Relaxed structures: La2Al2Se

In La2Al2Se, a fraction x of the Se atoms was replaced by S. Every composition used one cell of 10 atoms with 2 of these sites, and the atoms and the lattice relaxed.

La2Al2Se (C2/m), relaxed in r2SCAN:
{"group": "C2/m", "cell": {"a": 7.597, "b": 4.391, "c": 8.475, "beta": 107.37}, "sites": [["Al", "4i", 0.1726, 0, 0.5176], ["La", "4i", 0.0923, 0.5, 0.777], ["Se", "2a", 0, 0, 0]]}

La2Al2Se (C2/m), relaxed in PBEsol:
{"group": "C2/m", "cell": {"a": 7.561, "b": 4.372, "c": 8.201, "beta": 107.89}, "sites": [["Al", "4i", 0.1716, 0, 0.5148], ["La", "4i", 0.094, 0.5, 0.782], ["Se", "2a", 0, 0, 0]]}

La2Al2Se (C2/m), relaxed in HSE06:
{"group": "C2/m", "cell": {"a": 7.586, "b": 4.384, "c": 8.397, "beta": 107.52}, "sites": [["Al", "4i", 0.1725, 0, 0.5174], ["La", "4i", 0.0929, 0.5, 0.7789], ["Se", "2a", 0, 0, 0]]}

La2Al2Se (C2/m), relaxed in HISS:
{"group": "C2/m", "cell": {"a": 7.575, "b": 4.377, "c": 8.439, "beta": 107.4}, "sites": [["Al", "4i", 0.1725, 0, 0.5172], ["La", "4i", 0.0925, 0.5, 0.7776], ["Se", "2a", 0, 0, 0]]}

La4Al4SeS (C2/m), relaxed in PBEsol:
{"group": "C2/m", "cell": {"a": 15.59, "b": 4.353, "c": 7.533, "beta": 99.23}, "sites": [["Al", "4i", 0.242, 0, 0.4145], ["Al", "4i", 0.2429, 0.5, 0.9138], ["La", "4i", 0.1054, 0.5, 0.196], ["La", "4i", 0.107, 0, 0.7083], ["S", "2a", 0, 0, 0], ["Se", "2d", 0, 0.5, 0.5]]}

La4Al4SeS (C2/m), relaxed in HSE06:
{"group": "C2/m", "cell": {"a": 15.995, "b": 4.364, "c": 7.556, "beta": 99.04}, "sites": [["Al", "4i", 0.2406, 0, 0.4141], ["Al", "4i", 0.2419, 0.5, 0.9135], ["La", "4i", 0.1072, 0.5, 0.1971], ["La", "4i", 0.1087, 0, 0.7082], ["S", "2a", 0, 0, 0], ["Se", "2d", 0, 0.5, 0.5]]}

La4Al4SeS (C2/m), relaxed in HISS:
{"group": "C2/m", "cell": {"a": 16.082, "b": 4.357, "c": 7.545, "beta": 98.98}, "sites": [["Al", "4i", 0.2406, 0, 0.4141], ["Al", "4i", 0.2419, 0.5, 0.9135], ["La", "4i", 0.1079, 0.5, 0.1975], ["La", "4i", 0.1094, 0, 0.7084], ["S", "2a", 0, 0, 0], ["Se", "2d", 0, 0.5, 0.5]]}

La2Al2S (C2/m), relaxed in r2SCAN:
{"group": "C2/m", "cell": {"a": 7.532, "b": 4.354, "c": 8.254, "beta": 107.69}, "sites": [["Al", "4i", 0.1729, 0, 0.5185], ["La", "4i", 0.096, 0.5, 0.7878], ["S", "2a", 0, 0, 0]]}

La2Al2S (C2/m), relaxed in PBEsol:
{"group": "C2/m", "cell": {"a": 7.494, "b": 4.333, "c": 7.99, "beta": 108.21}, "sites": [["Al", "4i", 0.1719, 0, 0.5157], ["La", "4i", 0.0977, 0.5, 0.7931], ["S", "2a", 0, 0, 0]]}

La2Al2S (C2/m), relaxed in HSE06:
{"group": "C2/m", "cell": {"a": 7.517, "b": 4.345, "c": 8.183, "beta": 107.79}, "sites": [["Al", "4i", 0.1728, 0, 0.5182], ["La", "4i", 0.0964, 0.5, 0.7894], ["S", "2a", 0, 0, 0]]}

La2Al2S (C2/m), relaxed in HISS:
{"group": "C2/m", "cell": {"a": 7.506, "b": 4.338, "c": 8.225, "beta": 107.68}, "sites": [["Al", "4i", 0.1728, 0, 0.518], ["La", "4i", 0.0959, 0.5, 0.7879], ["S", "2a", 0, 0, 0]]}
